Relaxed structures: amorphous SiO2/HfO2 with an oxide layer of 50% Be and 50% Nd

Each slab has the added oxide between SiO2 below and HfO2 above. Learned potentials melted, quenched and relaxed it. DFT then relaxed only its middle, for up to 12 steps.

A slab (Be4Hf24Nd4O106Si24), relaxed in r2SCAN:
162
Lattice="10.5 0 0 0 10.5 0 0 0 28" pbc="T T F"
O 8.869 8.301 5.033
O 10.175 5.834 5.154
O 0.759 0.532 5.29
O 0.396 3.266 5.336
O 6.502 7.397 5.28
O 6.655 10.052 5.283
O 6.299 2.237 5.419
O 8.28 4 5.434
O 0.887 8.255 5.595
Si 10.03 7.358 5.721
Si 7.415 8.677 5.677
Si 9.808 4.388 5.829
O 5.803 4.938 5.832
Si 6.811 3.659 6.026
Si 0.844 1.93 6.141
Si 6.358 0.833 6.264
Si 0.954 9.727 6.276
Si 6.037 6.415 6.475
O 2.39 1.992 6.704
O 2.43 9.941 6.944
O 4.859 0.7 6.98
O 4.779 7.23 7.117
O 7.738 0.859 7.163
O 10.222 1.77 7.34
O 9.678 7.114 7.284
O 7.6 8.695 7.319
O 10.159 9.803 7.298
Si 3.263 0.778 7.414
O 9.866 4.404 7.443
O 6.827 3.411 7.622
O 7.197 6.24 7.634
Si 9.21 0.554 7.81
Si 8.287 7.394 8.052
O 2.878 5.903 8.184
O 4.265 3.652 8.441
Si 3.914 7.117 8.46
O 1.572 3.803 8.784
Si 5.834 3.406 8.878
Si 10.456 4.038 8.918
O 3.178 0.919 9.011
Si 2.99 4.496 8.986
O 3.006 8.35 8.992
O 8.955 0.246 9.373
O 5.942 1.875 9.448
O 8.558 7.605 9.612
O 4.861 6.715 9.714
O 9.905 2.803 9.773
O 6.321 4.369 10.03
O 10.152 5.28 9.958
O 0.637 8.156 10.214
Si 2.229 8.397 10.436
Si 2.879 0.863 10.592
O 3.288 4.776 10.628
Be 0.142 1.965 10.778
Si 9.648 7.944 10.776
Si 8.624 0.183 10.951
Si 5.873 1.457 10.981
O 1.722 1.934 10.987
O 2.438 9.88 11.021
Si 4.131 6.172 11.075
O 7.007 0.314 11.233
Be 7.007 4.013 11.297
O 4.31 1.196 11.367
O 2.922 7.259 11.377
Si 9.719 5.168 11.536
O 8.974 9.209 11.541
O 9.692 1.135 11.72
O 8.253 4.615 11.886
O 9.552 6.789 11.923
O 6.423 2.644 12.001
O 5.189 5.932 12.216
O 0.407 4.644 12.503
Nd 2.342 3.481 12.858
O 0.841 8.636 13.197
Nd 6.915 6.807 13.399
O 2.163 1.145 13.595
Nd 0.095 0.022 13.886
Hf 6.841 2.142 13.972
O 2.868 5.517 13.953
O 8.115 0.716 14.226
Nd 0.641 6.808 14.211
O 7.014 4.102 14.403
O 5.127 1.51 14.482
O 8.823 6.043 14.535
O 6.749 8.815 14.469
O 5.19 6.825 15.028
Be 7.902 9.832 14.999
O 2.699 3.069 15.12
O 9.503 3.425 15.125
Si 8.394 4.602 15.097
Si 3.669 6.25 15.147
Hf 3.277 1.101 15.198
O 9.322 9.099 15.281
O 2.686 7.533 15.432
O 1.666 10.465 16.14
Hf 5.812 8.569 16.265
O 3.647 5.274 16.522
O 4.285 10.024 16.45
O 7.353 9.948 16.644
O 8.082 4.746 16.701
O 0.711 4.912 16.807
Hf 2.334 3.649 16.974
O 0.509 7.817 16.964
Hf 2.434 8.673 17.117
Hf 9.701 3.3 17.183
O 7.263 7.405 17.187
Hf 9.054 8.575 17.221
O 3.222 1.808 17.272
O 8.445 1.907 17.358
Be 1.72 0.866 17.508
O 0.844 2.228 17.488
O 4.392 7.736 17.514
Hf 4.386 0.558 18.415
Hf 7.458 0.612 18.381
O 5.841 1.82 18.378
Hf 7.69 5.795 18.361
Hf 4.023 6.043 18.445
Hf 0.592 6.197 18.402
O 9.294 7.054 18.629
O 2.389 10.178 18.604
O 2.287 7.241 18.66
O 9.129 9.846 18.733
O 2.471 4.624 18.819
O 5.821 5.131 18.782
O 5.855 9.73 18.846
O 9.403 4.521 18.852
O 0.595 0.591 20.496
O 4.099 0.586 20.495
O 7.603 0.59 20.499
O 0.599 5.842 20.508
O 4.101 5.837 20.504
O 7.606 5.839 20.503
O 0.602 3.314 20.703
O 4.099 3.31 20.693
O 7.604 3.313 20.698
O 0.603 8.561 20.695
O 4.104 8.559 20.689
O 7.607 8.562 20.693
Hf 2.352 4.428 20.991
Hf 5.851 4.428 20.984
Hf 9.353 4.431 20.992
Hf 2.353 9.677 20.975
Hf 5.855 9.677 20.978
Hf 9.354 9.681 20.981
Hf 0.601 1.839 22.085
Hf 4.099 1.839 22.081
Hf 7.601 1.841 22.085
Hf 0.604 7.095 22.09
Hf 4.105 7.093 22.085
Hf 7.606 7.093 22.086
O 2.349 0.546 22.446
O 5.851 0.546 22.451
O 9.351 0.548 22.456
O 2.353 2.987 22.518
O 5.848 2.988 22.508
O 9.351 2.99 22.518
O 2.353 5.8 22.462
O 5.856 5.797 22.456
O 9.353 5.801 22.465
O 2.357 8.242 22.509
O 5.855 8.24 22.507
O 9.355 8.244 22.513

A slab (Be4Hf24Nd4O106Si24), relaxed in r2SCAN:
162
Lattice="10.5 0 0 0 10.5 0 0 0 28" pbc="T T F"
O 4.819 0.511 5.122
O 2.461 5.691 5.285
O 5.513 8.206 5.274
O 2.208 0.648 5.45
O 7.657 6.452 5.427
O 1.726 8.403 5.389
O 7.354 10.024 5.39
O 10.147 10.12 5.362
O 3.628 3.132 5.476
O 5.112 5.533 5.462
O 10.402 6.494 5.656
Si 5.764 9.775 5.717
Si 3.611 1.467 5.798
Si 3.704 4.766 5.888
Si 6.106 6.777 5.866
Si 1.471 6.856 5.923
Si 1.202 9.896 5.868
Si 8.765 9.824 6.206
Si 8.962 6.721 6.398
O 8.879 8.307 6.803
O 5.441 9.821 7.324
O 8.666 0.412 7.396
O 3.866 1.414 7.399
O 8.414 3.063 7.544
O 3.632 4.993 7.509
O 1.766 6.825 7.532
O 6.324 6.992 7.471
O 1.096 9.805 7.473
O 8.94 5.704 7.677
Si 5.03 0.634 8.216
Si 7.987 1.631 8.193
O 6.371 1.542 8.266
Si 3.048 6.274 8.354
Si 8.961 4.293 8.474
O 4.09 7.516 8.552
Si 1.506 0.119 8.769
O 1.169 1.636 8.791
O 0.04 3.918 8.835
Si 5.579 6.918 8.908
O 5.464 5.485 9.589
O 4.599 0.447 9.724
O 8.368 1.305 9.788
Si 0.985 2.98 9.805
O 8.039 4.506 9.762
O 2.342 6.141 9.793
O 6.329 8.024 9.801
O 2.451 3.658 10.002
O 2.087 9.844 9.977
O 4.932 2.946 10.859
Be 5.27 4.525 10.865
Si 2.588 5.03 10.909
Si 4.856 1.39 11.079
Si 7.889 0.549 11.166
O 0.585 2.436 11.246
Si 8.06 5.177 11.237
Si 7.047 8.061 11.233
O 7.951 9.419 11.168
O 8.171 6.841 11.311
Si 2.532 9.938 11.613
O 6.347 0.868 11.666
O 3.982 5.397 11.68
O 3.529 0.73 11.884
O 6.586 4.854 11.91
O 9.292 4.638 12.038
O 1.449 4.977 12.024
O 3.248 8.6 12.053
O 8.968 0.884 12.343
O 1.029 10.099 12.26
O 5.975 7.994 12.438
Hf 4.184 7.034 13.05
Si 10.272 0.231 13.127
Hf 1.237 3.213 13.079
Nd 10.164 6.259 13.31
Si 6.432 4.756 13.619
O 3.028 2.758 13.809
O 6.06 3.222 13.832
O 2.188 6.817 13.849
O 0.498 1.43 13.956
O 5.192 5.691 14.114
O 9.594 9.584 14.06
O 7.74 5.542 14.213
O 0.309 4.378 14.354
Be 4.69 2.738 14.456
Nd 6.92 10.22 14.573
O 4.947 1.05 15.024
O 4.001 7.94 15.169
O 6.782 8.114 15.239
Nd 2.464 1.048 15.299
Be 7.725 6.745 15.298
Si 2.376 7.608 15.251
O 1.511 8.971 15.337
O 9.398 7.079 15.464
O 4.601 3.306 15.947
Hf 9.948 8.982 16.078
O 8.456 10.305 16.323
O 1.897 2.916 16.539
O 1.866 6.643 16.496
Nd 0.298 4.604 16.602
O 6.939 6.244 16.744
Hf 5.436 7.984 16.825
O 6.989 2.955 16.932
O 5.987 10.023 16.907
Hf 5.331 1.59 17.066
Hf 5.613 4.568 17.14
O 0.624 10.433 17.129
O 9.936 2.632 17.333
O 3.444 0.911 17.557
O 4.449 6.197 17.563
O 3.612 8.584 17.842
Be 10.398 1.218 17.91
O 9.01 8.287 17.919
O 4.538 3.228 18.325
O 9.17 4.922 18.283
Hf 7.711 10.011 18.262
Hf 2.609 2.883 18.352
Hf 8.295 2.91 18.438
Hf 2.677 6.707 18.365
Hf 2.188 9.951 18.393
Hf 8.032 6.522 18.451
O 9.064 0.949 18.742
O 1.761 4.796 18.663
O 6.517 1.209 18.832
O 6.528 8.164 18.76
O 6.662 4.799 18.92
O 1.318 8.179 18.903
O 1.296 1.342 18.952
O 2.533 2.986 20.515
O 7.786 2.987 20.533
O 2.529 6.485 20.514
O 7.781 6.49 20.532
O 2.535 10 20.516
O 7.79 9.996 20.533
O 0.004 2.987 20.719
O 5.26 2.989 20.725
O 0.001 6.486 20.716
O 5.256 6.491 20.719
O 0.007 9.989 20.721
O 5.261 9.992 20.724
Hf 1.121 1.239 21.001
Hf 6.375 1.24 21.018
Hf 1.117 4.737 20.999
Hf 6.371 4.739 21.015
Hf 1.116 8.238 20.997
Hf 6.371 8.24 21.016
Hf 3.781 2.988 22.106
Hf 9.038 2.984 22.116
Hf 3.779 6.488 22.103
Hf 9.035 6.485 22.115
Hf 3.783 9.992 22.104
Hf 9.04 9.987 22.116
O 2.49 1.244 22.477
O 4.93 1.239 22.538
O 7.744 1.239 22.494
O 10.187 1.236 22.536
O 2.486 4.74 22.472
O 4.926 4.742 22.533
O 7.74 4.738 22.489
O 10.183 4.736 22.533
O 2.487 8.241 22.466
O 4.926 8.239 22.534
O 7.741 8.239 22.489
O 10.183 8.233 22.531

A slab (Be4Hf24Nd4O106Si24), relaxed in r2SCAN:
162
Lattice="10.5 0 0 0 10.5 0 0 0 28" pbc="T T F"
O 3.032 5.545 5.046
O 3.666 2.724 5.122
O 1.016 7.548 5.08
O 8.821 7.913 5.347
O 10.329 9.98 5.271
O 4.324 0.111 5.507
O 6.169 8.656 5.47
O 1.853 0.997 5.653
O 6.963 6.157 5.71
Si 2.386 6.914 5.727
O 3.54 8.05 5.708
Si 10.304 8.427 5.749
O 9.912 2.078 5.767
Si 3.625 4.202 5.812
Si 3.38 1.358 5.974
Si 7.364 7.682 6.014
Si 0.332 0.782 6.089
Si 4.714 9.126 6.052
O 7.902 3.769 6.199
O 5.187 4.408 6.179
O 10.488 4.592 6.491
Si 9.413 3.357 6.634
Si 6.7 4.818 6.556
O 2.556 3.998 7.035
O 1.871 6.428 7.211
Si 1.29 4.928 7.447
O 10.494 8.426 7.379
O 3.558 1.579 7.581
O 7.48 7.823 7.614
O 0.295 0.471 7.693
O 4.841 9.188 7.653
O 9.469 2.91 8.195
O 6.757 5.049 8.168
Si 10.331 9.633 8.468
O 4.723 3.605 8.795
Si 4.176 2.088 8.945
O 8.784 9.777 8.856
O 5.333 0.949 9.035
O 0.877 4.639 8.961
Si 7.735 8.552 9.021
Si 5.086 9.856 9.106
Si 10.235 3.589 9.458
Si 6.125 4.226 9.467
O 6.432 9.184 9.653
O 0.76 9.287 9.74
O 3.073 1.949 10.14
O 6.813 2.826 10.076
O 8.312 7.615 10.213
O 0.472 2.456 10.311
O 4.052 9.584 10.331
O 9.3 4.482 10.424
O 6.088 5.219 10.7
Si 1.788 1.97 11.114
Si 0.777 9.505 11.335
Si 6.591 2.055 11.505
O 5.526 0.833 11.626
O 1.238 0.516 11.661
Si 8.824 7.925 11.706
O 9.595 9.433 11.759
Si 4.624 9.986 11.838
Si 9.511 5.093 11.9
O 8.005 1.38 11.993
O 9.874 6.717 11.962
Be 6.585 4.949 12.14
O 1.434 8.374 12.21
O 2.096 2.832 12.449
O 5.445 8.707 12.44
Be 9.103 0.4 12.464
O 6.146 3.256 12.564
O 8.132 4.902 12.715
O 0.188 4.528 12.797
O 3.433 10.252 12.84
Be 1.682 4.287 12.914
O 7.805 7.888 12.944
O 5.875 6.088 13.206
O 2.553 5.451 13.42
Si 6.212 7.67 13.401
O 9.761 0.747 13.765
Hf 1.604 7.175 13.803
Nd 4.63 4.273 14.215
Be 3.31 9.608 14.211
Nd 7.957 2.163 14.334
Nd 1.317 1.482 14.531
O 5.995 0.943 14.567
O 2.973 8.188 14.577
Nd 8.786 5.572 14.95
O 6.169 8.017 14.981
O 2.855 3.175 15.099
O 3.33 0.329 15.205
O 9.79 3.457 15.21
O 0.071 7.272 15.168
O 6.687 3.92 15.264
Si 4.843 0.725 15.61
O 0.887 9.894 16.606
O 4.785 2.011 16.665
O 8.259 7.224 16.686
O 5.187 10.037 16.717
O 1.155 2.001 16.811
O 8.139 2.061 16.847
O 8.278 9.775 16.787
O 4.617 4.585 16.861
Hf 6.639 8.55 16.887
Hf 9.972 8.56 16.913
O 1.201 4.564 17.001
Hf 2.856 3.263 17.092
O 8.307 4.625 17.061
Hf 9.979 3.213 17.243
Hf 6.488 3.324 17.227
O 2.963 6.903 18.111
O 6.242 7.004 18.15
Hf 1.244 0.443 18.308
O 10.179 7.013 18.256
Hf 8.183 0.614 18.403
Hf 4.583 5.853 18.448
Hf 8.253 5.989 18.439
Hf 4.644 0.536 18.493
O 2.998 1.745 18.461
Hf 1.324 5.855 18.492
O 6.402 1.74 18.635
O 9.957 1.664 18.611
O 6.548 9.65 18.841
O 9.979 9.624 18.812
O 2.985 4.445 18.925
O 9.941 4.526 18.927
O 6.491 4.552 18.871
O 2.991 9.8 18.899
O 1.225 0.37 20.535
O 4.732 0.371 20.53
O 8.235 0.366 20.539
O 1.221 5.617 20.535
O 4.731 5.616 20.531
O 8.227 5.616 20.535
O 1.225 3.092 20.724
O 4.728 3.095 20.724
O 8.226 3.088 20.724
O 1.23 8.345 20.727
O 4.734 8.347 20.715
O 8.236 8.341 20.726
Hf 2.976 4.213 21.017
Hf 6.479 4.213 21.018
Hf 9.975 4.211 21.017
Hf 2.982 9.464 21.013
Hf 6.486 9.464 21.013
Hf 9.982 9.465 21.024
Hf 1.228 1.628 22.116
Hf 4.73 1.629 22.113
Hf 8.228 1.628 22.119
Hf 1.226 6.878 22.116
Hf 4.729 6.881 22.108
Hf 8.229 6.877 22.117
O 2.984 0.34 22.481
O 6.48 0.341 22.483
O 9.983 0.339 22.496
O 2.977 2.781 22.544
O 6.477 2.782 22.548
O 9.976 2.78 22.544
O 2.977 5.592 22.481
O 6.48 5.591 22.487
O 9.977 5.588 22.487
O 2.983 8.031 22.538
O 6.477 8.032 22.539
O 9.979 8.029 22.552

A slab (Be4Hf24Nd4O106Si24), relaxed in r2SCAN:
162
Lattice="10.5 0 0 0 10.5 0 0 0 29" pbc="T T F"
O 9.397 2.346 5.418
O 8.346 4.826 5.425
O 0.727 4.237 5.452
Si 9.644 3.925 5.82
O 1.41 1.772 5.888
O 10.32 10.194 5.909
O 6.551 6.678 6.032
O 3.377 3.662 6.095
Si 10.37 1.303 6.204
Si 1.814 3.294 6.298
O 2.364 9.515 6.413
Si 7.235 5.285 6.542
O 4.699 8.564 6.637
O 6.019 4.172 6.687
Si 0.819 9.331 6.864
O 4.219 6.012 6.957
Si 5.361 7.169 7.024
Si 4.443 4.417 7.079
O 0.429 7.787 7.192
O 9.6 4.135 7.407
Si 3.451 9.07 7.541
O 9.992 1.498 7.786
O 1.483 3.366 7.896
O 7.773 5.666 8.051
O 2.749 7.837 8.379
O 0.869 9.965 8.364
Si 0.24 4.218 8.525
Si 1.226 7.245 8.541
O 4.053 10.207 8.544
O 4.112 3.984 8.604
O 0.948 5.666 8.637
O 5.928 7.349 8.552
Si 10.428 0.563 9.039
Si 7.214 6.629 9.218
O 9.171 10.049 9.411
O 8.418 7.629 9.451
O 2.781 1.902 9.718
Si 3.888 0.647 9.893
Si 3.953 3.049 9.912
O 10.323 3.538 9.886
O 0.492 7.957 9.869
O 5.08 1.831 10.079
Si 9.437 8.624 10.134
O 0.414 0.922 10.521
O 6.898 5.956 10.676
O 3.564 10.165 11.085
O 3.769 4.088 11.152
Si 0.01 3.86 11.433
O 3.164 6.805 11.406
O 0.796 5.259 11.64
O 9.372 8.676 11.72
Nd 1.968 8.76 11.697
O 8.991 4.166 11.897
Si 0.122 1.056 12.147
Si 3.695 5.458 12.062
Si 6.654 6.292 12.246
O 0.619 2.658 12.355
O 9.069 1.081 12.589
O 5.215 5.692 12.669
O 6.937 7.82 12.677
Be 8.304 8.641 12.801
O 1.001 10.496 12.936
Si 1.169 5.746 13.167
O 2.674 5.156 13.362
Si 8.892 4.533 13.455
O 7.665 5.598 13.453
O 0.994 7.309 13.481
Be 8.262 1.74 13.644
O 10.427 4.94 14.02
O 8.63 3.163 14.245
O 8.574 8.962 14.304
O 7.407 1.106 14.81
Nd 7.08 7.389 15.246
Be 8.335 10.252 15.221
O 3.62 3.283 15.295
O 4.685 0.791 15.48
Nd 0.189 8.251 15.488
Nd 0.185 2.63 15.55
O 6.213 3.416 15.554
O 9.724 0.364 15.717
O 5.073 5.807 15.734
O 2.011 1.176 15.831
Si 3.503 1.761 15.914
Si 4.836 4.208 15.897
Si 7.219 2.232 16.033
O 9.09 6.551 15.971
O 5.088 8.357 15.966
O 2.391 6.868 16.058
Be 4.004 7.129 16.199
O 7.594 9.676 16.672
O 8.673 2.536 16.751
Hf 5.477 10.092 16.877
O 6.646 1.526 17.421
O 0.357 4.582 17.39
O 4.441 4.234 17.498
O 3.609 1.851 17.587
O 3.528 9.694 17.622
Hf 9.146 0.53 17.693
O 0.408 9.768 17.654
O 0.379 1.837 17.814
O 7.3 4.58 17.795
Hf 1.94 5.992 17.815
O 7.228 7.083 17.777
O 0.282 7.163 17.769
Hf 9.043 5.789 17.894
O 3.954 6.892 17.915
Hf 2.025 0.499 18.104
Hf 5.681 5.748 18.295
O 5.681 9.489 18.881
O 2.24 4.342 19.118
Hf 7.303 3.02 19.198
Hf 3.965 3.072 19.245
Hf 0.422 3.312 19.192
Hf 3.796 8.467 19.248
O 8.953 9.586 19.198
Hf 7.33 8.412 19.293
Hf 0.291 8.49 19.295
O 9.189 4.29 19.381
O 8.896 1.729 19.547
O 2.038 7.096 19.623
O 2.035 9.609 19.626
O 2.14 1.827 19.712
O 5.578 1.869 19.747
O 5.582 4.378 19.709
O 9.065 7.045 19.669
O 5.598 7.137 19.809
O 0.315 2.977 21.355
O 3.821 2.973 21.352
O 7.321 2.975 21.353
O 0.313 8.228 21.367
O 3.82 8.225 21.364
O 7.321 8.227 21.366
O 3.822 0.446 21.55
O 0.321 0.448 21.553
O 7.323 0.447 21.553
O 0.323 5.701 21.56
O 3.823 5.699 21.556
O 7.324 5.7 21.558
Hf 2.072 1.562 21.836
Hf 5.574 1.561 21.836
Hf 9.072 1.565 21.838
Hf 2.072 6.814 21.85
Hf 5.574 6.813 21.849
Hf 9.072 6.817 21.853
Hf 0.322 4.225 22.942
Hf 3.823 4.224 22.939
Hf 7.324 4.224 22.941
Hf 0.321 9.481 22.948
Hf 3.822 9.48 22.945
Hf 7.322 9.479 22.947
O 2.071 2.931 23.306
O 5.572 2.93 23.308
O 9.071 2.932 23.313
O 2.069 8.185 23.32
O 5.571 8.184 23.321
O 9.069 8.185 23.328
O 2.073 0.127 23.367
O 5.571 0.127 23.367
O 9.072 0.128 23.37
O 2.076 5.372 23.372
O 5.573 5.371 23.371
O 9.074 5.373 23.374

A slab (Be4Hf24Nd4O106Si24), relaxed in r2SCAN:
162
Lattice="10.5 0 0 0 10.5 0 0 0 29" pbc="T T F"
O 6.332 1.3 5.437
O 9.19 0.723 5.458
O 3.861 0.31 5.601
O 1.359 10.039 5.684
O 3.289 8.157 5.864
O 3.444 5.372 6.017
Si 7.74 1.018 6.212
Si 2.856 9.693 6.247
Si 10.483 0.13 6.329
Si 4.929 1.329 6.291
O 4.402 2.863 6.371
Si 3.821 6.833 6.643
O 5.456 6.79 6.66
O 7.414 4.981 6.93
O 1.947 3.514 7.016
Si 3.469 4.04 6.966
O 8.003 7.577 7.026
O 7.447 10.14 6.993
O 0.426 1.409 7.199
O 7.867 2.301 7.198
O 9.841 3.925 7.164
O 9.927 9.384 7.202
Si 6.879 6.454 7.355
Si 0.567 2.962 7.59
Si 8.284 3.799 7.626
Si 8.409 9.022 7.631
O 5.157 0.792 7.825
O 3.045 9.826 7.877
O 3.082 6.84 8.122
O 3.98 4.497 8.472
O 5.314 8.679 8.645
Si 4.472 10.071 8.65
O 6.716 6.516 8.974
O 0.556 2.949 9.209
O 8.104 3.951 9.218
O 8.279 9.181 9.223
Si 3.349 5.803 9.298
Si 5.693 7.503 9.785
O 0.171 8.033 9.82
O 10.205 0.341 10.007
O 1.905 5.77 10.033
O 4.455 6.5 10.233
Si 9.638 9.286 10.158
O 4.38 0.014 10.261
Si 0.104 1.893 10.409
O 9.89 5.538 10.408
Si 8.844 4.333 10.561
Si 0.611 6.612 10.56
O 9.312 2.77 10.977
O 6.319 7.965 11.16
O 1.119 1.849 11.634
O 7.752 4.666 11.672
O 9.127 8.988 11.663
Si 4.538 0.465 11.857
O 4.546 2.12 11.951
O 0.853 6.98 12.092
O 6.07 0.146 12.514
Nd 7.198 6.668 12.684
Nd 7.793 2.542 12.82
O 3.478 10.437 12.914
O 2.448 3.396 13.132
Si 1.087 2.447 13.181
Si 9.25 9.539 13.196
O 9.33 0.61 13.29
Si 4.021 2.942 13.29
O 5.077 4.145 13.475
O 10.156 3.082 13.592
Si 0.452 7.082 13.66
O 9.617 6.074 13.779
O 10.386 8.624 13.912
O 7.78 9.074 13.863
Si 6.569 10.305 14.063
O 1.432 1.254 14.243
Be 3.139 0.562 14.325
O 7.635 4.384 14.376
O 5.826 6.437 14.5
O 7.172 1.201 14.614
O 4.058 1.959 14.637
O 1.649 6.73 14.602
Be 6.009 4.666 14.673
Si 8.839 5.308 15.041
O 5.676 9.454 15.081
Be 1.196 0.17 15.302
Nd 3.592 6.063 15.517
O 2.613 10.119 15.569
Nd 9.292 1.887 15.704
O 8.159 6.541 15.79
Hf 6.6 7.838 15.932
Be 4.161 2.937 15.989
O 5.421 4.086 16.031
O 2.867 3.937 16.068
O 9.678 4.385 16.053
O 0.053 0.053 16.319
O 5.321 7.105 17.096
O 8.178 0.693 17.321
O 2.887 7.371 17.253
Hf 2.393 9.287 17.365
O 7.803 8.41 17.546
O 4.212 2.36 17.627
O 0.569 2.724 17.652
O 7.794 3.257 17.736
O 0.524 8.4 17.708
Hf 9.373 9.629 17.838
Hf 2.484 3.869 17.994
Hf 5.815 4.066 18.053
Hf 9.628 4.232 18.115
O 4.142 9.508 18.321
O 1.074 5.244 18.381
O 3.988 5.142 18.492
O 2.093 0.312 18.746
O 6.632 5.602 18.844
Hf 4.254 7.282 18.891
O 9.289 5.935 18.995
Hf 7.699 1.603 19.121
O 6.157 0.393 19.247
Hf 4.311 0.936 19.157
Hf 0.61 7.048 19.192
Hf 7.643 7.202 19.246
Hf 0.693 1.556 19.319
O 9.534 0.399 19.386
O 2.405 2.763 19.71
O 5.958 2.87 19.666
O 9.485 2.97 19.716
O 2.415 7.905 19.704
O 9.435 8.298 19.693
O 5.916 8.081 19.757
O 0.698 1.681 21.341
O 4.194 1.682 21.343
O 7.696 1.681 21.342
O 0.698 6.932 21.346
O 4.195 6.931 21.346
O 7.693 6.933 21.346
O 0.695 4.203 21.534
O 4.196 4.204 21.539
O 7.696 4.204 21.537
O 0.695 9.453 21.537
O 4.198 9.456 21.535
O 7.694 9.453 21.54
Hf 2.445 3.086 21.827
Hf 5.945 3.086 21.827
Hf 9.445 3.085 21.826
Hf 2.446 8.336 21.83
Hf 5.944 8.335 21.832
Hf 9.445 8.335 21.831
Hf 0.696 0.42 22.923
Hf 4.197 0.42 22.924
Hf 7.696 0.419 22.925
Hf 0.696 5.669 22.925
Hf 4.195 5.67 22.928
Hf 7.696 5.67 22.926
O 2.444 1.709 23.299
O 5.946 1.704 23.294
O 9.445 1.705 23.295
O 2.445 6.96 23.302
O 5.942 6.955 23.302
O 9.446 6.956 23.3
O 2.443 4.518 23.353
O 5.947 4.514 23.356
O 9.446 4.516 23.354
O 2.447 9.77 23.352
O 5.945 9.764 23.361
O 9.446 9.766 23.357

A slab (Be4Hf24Nd4O106Si24), relaxed in r2SCAN:
162
Lattice="10.5 0 0 0 10.5 0 0 0 28" pbc="T T F"
O 3.067 4.83 5.042
O 4.667 7.1 5.11
O 5.625 4.54 5.162
O 2.52 8.545 5.237
O 5.421 1.825 5.422
O 1.335 2.779 5.451
O 0.708 10.421 5.494
Si 4.436 5.567 5.556
O 0.04 7.7 5.572
O 4.965 9.688 5.554
O 9.241 5.176 5.682
Si 4.02 8.399 5.846
O 3.071 0.876 5.943
O 7.597 3.036 5.921
Si 5.995 3.208 6.027
Si 1.106 8.886 5.954
Si 1.522 1.25 6.057
Si 2.011 4.146 6.084
Si 4.64 0.647 6.188
Si 10.241 6.297 6.349
O 1.077 5.396 6.538
Si 8.636 4.002 6.651
O 4.352 5.691 7.176
O 9.753 3.099 7.393
O 2.792 3.655 7.437
O 3.855 8.33 7.476
O 1.115 1.322 7.602
O 5.402 3.393 7.551
O 1.316 8.785 7.581
O 5.012 0.699 7.772
O 7.817 4.798 7.808
O 9.558 6.74 7.769
Si 4.153 4.334 8.035
Si 10.461 2.067 8.41
Si 2.661 8.774 8.498
Si 8.626 5.834 8.737
O 9.636 0.773 9.008
Si 4.659 0.107 9.237
O 7.596 7.144 9.217
O 3.099 10.142 9.178
O 5.725 9.391 9.483
O 4.172 4.53 9.569
O 0.46 2.923 9.671
O 2.564 7.672 9.679
Si 7.014 8.475 10.004
O 9.348 5.256 10.075
O 8.09 9.668 10.348
O 4.461 1.249 10.412
Si 9.516 10.47 10.449
Si 4.366 4.657 11.139
O 1.131 6.141 11.147
O 0.062 9.483 11.124
Si 0.377 2.391 11.204
Si 2.479 7.049 11.159
O 9.568 1.397 11.431
O 1.775 1.599 11.44
Si 10.264 5.331 11.434
O 6.424 7.826 11.362
O 3.732 6.077 11.511
Si 3.408 1.779 11.568
O 5.908 4.629 11.559
O 3.54 3.408 11.743
O 0.136 3.799 12.024
O 2.616 8.07 12.419
O 9.617 6.047 12.71
Si 6.663 7.795 12.94
O 3.858 1.247 12.999
Si 6.442 4.563 13.112
O 7.728 3.62 13.156
Be 3.925 7.808 13.336
Nd 0.273 8.731 13.321
O 8.159 8.248 13.36
O 6.885 6.174 13.458
Be 8.543 6.672 13.715
O 5.376 8.451 13.652
Nd 7.98 1.442 13.806
O 10.091 0.339 14.033
O 5.192 4.125 14.027
O 4.007 6.609 14.301
Hf 3.819 2.633 14.449
O 2.433 4.276 14.386
Be 1.019 0.548 14.668
O 1.856 9.719 14.716
Nd 10.345 4.502 14.83
Si 2.857 5.713 14.939
O 1.495 6.579 15.036
O 5.561 1.681 15.065
O 1.908 1.78 15.064
O 9.104 6.425 15.105
O 8.776 2.653 15.397
Be 2.922 9.623 15.752
Nd 5.485 7.222 16.236
O 3.364 5.598 16.568
O 3.297 8.335 16.562
O 7.42 8.438 16.581
O 3.59 0.264 16.726
O 3.685 2.884 16.664
O 7.18 5.732 16.839
O 0.216 0.493 16.921
O 0.308 3.041 16.887
O 0.094 8.224 16.855
O 7.265 0.733 16.95
Hf 5.35 1.559 17.024
O 0.118 5.623 16.973
Hf 9.104 1.754 17.148
Hf 8.858 7.033 17.054
Hf 1.923 1.788 17.156
Hf 1.706 7.062 17.168
O 5.666 3.242 18.091
O 5.406 8.516 18.24
Hf 3.721 4.398 18.292
Hf 7.197 9.602 18.3
O 8.76 3.297 18.375
Hf 7.122 4.608 18.444
Hf 3.652 9.511 18.433
Hf 0.117 9.589 18.421
Hf 0.186 4.341 18.46
O 2.047 3.252 18.628
O 1.882 8.453 18.686
O 8.862 8.482 18.66
O 1.974 0.504 18.828
O 5.313 0.475 18.809
O 5.3 5.665 18.845
O 1.963 5.756 18.803
O 8.969 0.497 18.867
O 8.909 5.791 18.861
O 0.157 4.59 20.511
O 3.655 4.588 20.512
O 7.154 4.59 20.51
O 0.156 9.84 20.509
O 3.655 9.839 20.51
O 7.156 9.84 20.508
O 0.158 1.867 20.704
O 3.657 1.867 20.705
O 7.156 1.866 20.703
O 0.157 7.117 20.704
O 3.656 7.115 20.707
O 7.157 7.116 20.703
Hf 1.906 0.754 20.994
Hf 5.406 0.753 20.993
Hf 8.907 0.754 20.992
Hf 1.905 6.003 20.996
Hf 5.406 6.002 20.995
Hf 8.907 6.003 20.995
Hf 0.157 3.338 22.093
Hf 3.657 3.338 22.095
Hf 7.157 3.338 22.094
Hf 0.157 8.59 22.094
Hf 3.657 8.589 22.095
Hf 7.157 8.589 22.091
O 1.907 2.191 22.518
O 5.406 2.193 22.518
O 8.906 2.191 22.517
O 1.904 4.633 22.471
O 5.406 4.634 22.47
O 8.906 4.632 22.467
O 1.906 7.442 22.52
O 5.408 7.444 22.517
O 8.907 7.442 22.519
O 1.904 9.884 22.468
O 5.407 9.884 22.467
O 8.905 9.883 22.465
